Relaxed crystal structures

Zr9VO20 (P1), relaxed in HSE06:
{"group": "P1", "cell": {"a": 6.425, "b": 6.883, "c": 8.309, "alpha": 81.39, "beta": 85.91, "gamma": 72.54}, "sites": [["Zr", "1a", 0, 0, 0], ["Zr", "1a", 0.0386, 0.4808, 0.9422], ["Zr", "1a", 0.2401, 0.2727, 0.5536], ["Zr", "1a", 0.3923, 0.5947, 0.2137], ["Zr", "1a", 0.4476, 0.0789, 0.1424], ["Zr", "1a", 0.5814, 0.4103, 0.8047], ["Zr", "1a", 0.6232, 0.8955, 0.7437], ["Zr", "1a", 0.7992, 0.1853, 0.4111], ["Zr", "1a", 0.8415, 0.6787, 0.3413], ["V", "1a", 0.1687, 0.7741, 0.6095], ["O", "1a", 0.0166, 0.8177, 0.8025], ["O", "1a", 0.0324, 0.6587, 0.1306], ["O", "1a", 0.1202, 0.0325, 0.482], ["O", "1a", 0.1196, 0.2135, 0.1027], ["O", "1a", 0.1944, 0.6274, 0.4277], ["O", "1a", 0.2241, 0.4664, 0.7316], ["O", "1a", 0.3115, 0.0523, 0.7392], ["O", "1a", 0.3216, 0.8563, 0.0517], ["O", "1a", 0.4037, 0.4165, 0.0178], ["O", "1a", 0.4242, 0.2576, 0.3356], ["O", "1a", 0.4651, 0.6914, 0.6538], ["O", "1a", 0.5201, 0.8134, 0.3023], ["O", "1a", 0.602, 0.2254, 0.6166], ["O", "1a", 0.6451, 0.0559, 0.9361], ["O", "1a", 0.7166, 0.4554, 0.2474], ["O", "1a", 0.7149, 0.6234, 0.8925], ["O", "1a", 0.8115, 0.0145, 0.2175], ["O", "1a", 0.8133, 0.8591, 0.5315], ["O", "1a", 0.9074, 0.2705, 0.8488], ["O", "1a", 0.9188, 0.409, 0.4999]]}

ZrTa2O6 (P42/mnm), relaxed in HSE06:
{"group": "P4_2/mnm", "cell": {"a": 4.926, "c": 8.962}, "sites": [["Zr", "2a", 0, 0, 0], ["Ta", "4e", 0, 0, 0.347], ["O", "4f", 0.2889, 0.2889, 0], ["O", "8j", 0.2878, 0.2878, 0.3286]]}

ZrNb2O6 (P42/mnm), relaxed in HSE06:
{"group": "P4_2/mnm", "cell": {"a": 4.91, "c": 9.016}, "sites": [["Zr", "2a", 0, 0, 0], ["Nb", "4e", 0, 0, 0.3489], ["O", "4f", 0.2897, 0.2897, 0], ["O", "8j", 0.2881, 0.2881, 0.3303]]}

Hf2ZrO6 (P42/mnm), relaxed in HSE06:
{"group": "P4_2/mnm", "cell": {"a": 4.845, "c": 9.694}, "sites": [["Zr", "2a", 0, 0, 0], ["Hf", "4e", 0, 0, 0.3333], ["O", "4f", 0.3062, 0.3062, 0], ["O", "8j", 0.3055, 0.3055, 0.3325]]}

NpZrO4 (I41/amd), relaxed in HSE06:
{"group": "I4_1/amd", "origin": 1, "cell": {"a": 5.254, "c": 10.456}, "sites": [["Zr", "4a", 0, 0, 0], ["Np", "4b", 0, 0, 0.5], ["O", "16f", 0.2363, 0.25, 0.125]]}

PtZr2O6 (P42/mnm), relaxed in HSE06:
{"group": "P4_2/mnm", "cell": {"a": 4.759, "c": 9.619}, "sites": [["Pt", "2a", 0, 0, 0], ["Zr", "4e", 0, 0, 0.3338], ["O", "4f", 0.2984, 0.2984, 0], ["O", "8j", 0.3106, 0.3106, 0.3385]]}

ZrNbO4 (C2/m), relaxed in HSE06:
{"group": "C2/m", "cell": {"a": 8.933, "b": 6.352, "c": 4.982, "beta": 94.33}, "sites": [["Nb", "4g", 0, 0.2084, 0], ["Zr", "4i", 0.3044, 0, 0.529], ["O", "4i", 0.1085, 0, 0.7837], ["O", "4i", 0.4601, 0, 0.2393], ["O", "8j", 0.1722, 0.2151, 0.2749]]}

HfZrO4 (Cmmm), relaxed in HSE06:
{"group": "Cmmm", "cell": {"a": 6.848, "b": 6.862, "c": 3.235}, "sites": [["Hf", "2a", 0, 0, 0], ["Zr", "2c", 0.5, 0, 0.5], ["O", "4g", 0.3053, 0, 0], ["O", "4j", 0, 0.1936, 0.5]]}

ZrNb2O6 (P21/c), relaxed in HSE06:
{"group": "P2_1/c", "cell": {"a": 7.771, "b": 4.859, "c": 5.76, "beta": 96.31}, "sites": [["Zr", "2a", 0, 0, 0], ["Nb", "4e", 0.3478, 0.9864, 0.3681], ["O", "4e", 0.4256, 0.2714, 0.1431], ["O", "4e", 0.2407, 0.7074, 0.5461], ["O", "4e", 0.1066, 0.3119, 0.8088]]}

ZrTa2O6 (P21/c), relaxed in HSE06:
{"group": "P2_1/c", "cell": {"a": 7.773, "b": 4.877, "c": 5.759, "beta": 96.59}, "sites": [["Zr", "2a", 0, 0, 0], ["Ta", "4e", 0.3478, 0.9871, 0.3645], ["O", "4e", 0.4242, 0.2693, 0.1428], ["O", "4e", 0.2405, 0.7071, 0.5467], ["O", "4e", 0.1066, 0.3126, 0.8105]]}

ZrTa2O6 (P21/c), relaxed in r2SCAN:
{"group": "P2_1/c", "cell": {"a": 7.796, "b": 4.879, "c": 5.761, "beta": 96.42}, "sites": [["Zr", "2a", 0, 0, 0], ["Ta", "4e", 0.3485, 0.9862, 0.3617], ["O", "4e", 0.4208, 0.2669, 0.1372], ["O", "4e", 0.24, 0.708, 0.5437], ["O", "4e", 0.1076, 0.3139, 0.8118]]}

Zr3W2O10 (P21/c), relaxed in HSE06:
{"group": "P2_1/c", "cell": {"a": 13.28, "b": 4.878, "c": 5.756, "beta": 104.34}, "sites": [["Zr", "2a", 0, 0, 0], ["Zr", "4e", 0.2103, 0.002, 0.4291], ["W", "4e", 0.4166, 0.9905, 0.854], ["O", "4e", 0.4585, 0.2691, 0.6472], ["O", "4e", 0.355, 0.713, 0.0338], ["O", "4e", 0.2735, 0.3157, 0.2651], ["O", "4e", 0.1458, 0.6905, 0.6031], ["O", "4e", 0.0643, 0.3105, 0.8296]]}

ZrTa2O6 (Pbcn), relaxed in HSE06:
{"group": "Pbcn", "cell": {"a": 4.849, "b": 5.764, "c": 15.388}, "sites": [["Zr", "4c", 0, 0.4375, 0.25], ["Ta", "8d", 0.0107, 0.1087, 0.0768], ["O", "8d", 0.7447, 0.3528, 0.0345], ["O", "8d", 0.274, 0.8956, 0.1335], ["O", "8d", 0.7864, 0.1431, 0.1928]]}

ZrTa2O6 (P21/c), relaxed in HSE06:
{"group": "P2_1/c", "cell": {"a": 15.371, "b": 4.879, "c": 5.721, "beta": 88.83}, "sites": [["Zr", "4e", 0.084, 0.0138, 0.3109], ["Ta", "4e", 0.2596, 0.9842, 0.6327], ["Ta", "4e", 0.4126, 0.0186, 0.8445], ["O", "4e", 0.0261, 0.735, 0.0953], ["O", "4e", 0.1425, 0.3, 0.109], ["O", "4e", 0.2017, 0.7181, 0.8431], ["O", "4e", 0.2982, 0.2629, 0.3919], ["O", "4e", 0.3741, 0.7327, 0.0833], ["O", "4e", 0.4686, 0.2964, 0.6477]]}

ZrTa2O6 (P21/c), relaxed in HSE06:
{"group": "P2_1/c", "cell": {"a": 15.561, "b": 4.87, "c": 5.749, "beta": 96.36}, "sites": [["Zr", "4e", 0.0867, 0.0094, 0.1836], ["Ta", "4e", 0.2617, 0.9839, 0.5458], ["Ta", "4e", 0.4133, 0.0184, 0.8133], ["O", "4e", 0.0343, 0.6906, 0.375], ["O", "4e", 0.141, 0.3134, 0.9939], ["O", "4e", 0.2073, 0.7064, 0.7277], ["O", "4e", 0.2982, 0.2713, 0.3244], ["O", "4e", 0.3761, 0.7297, 0.0372], ["O", "4e", 0.4683, 0.298, 0.6377]]}
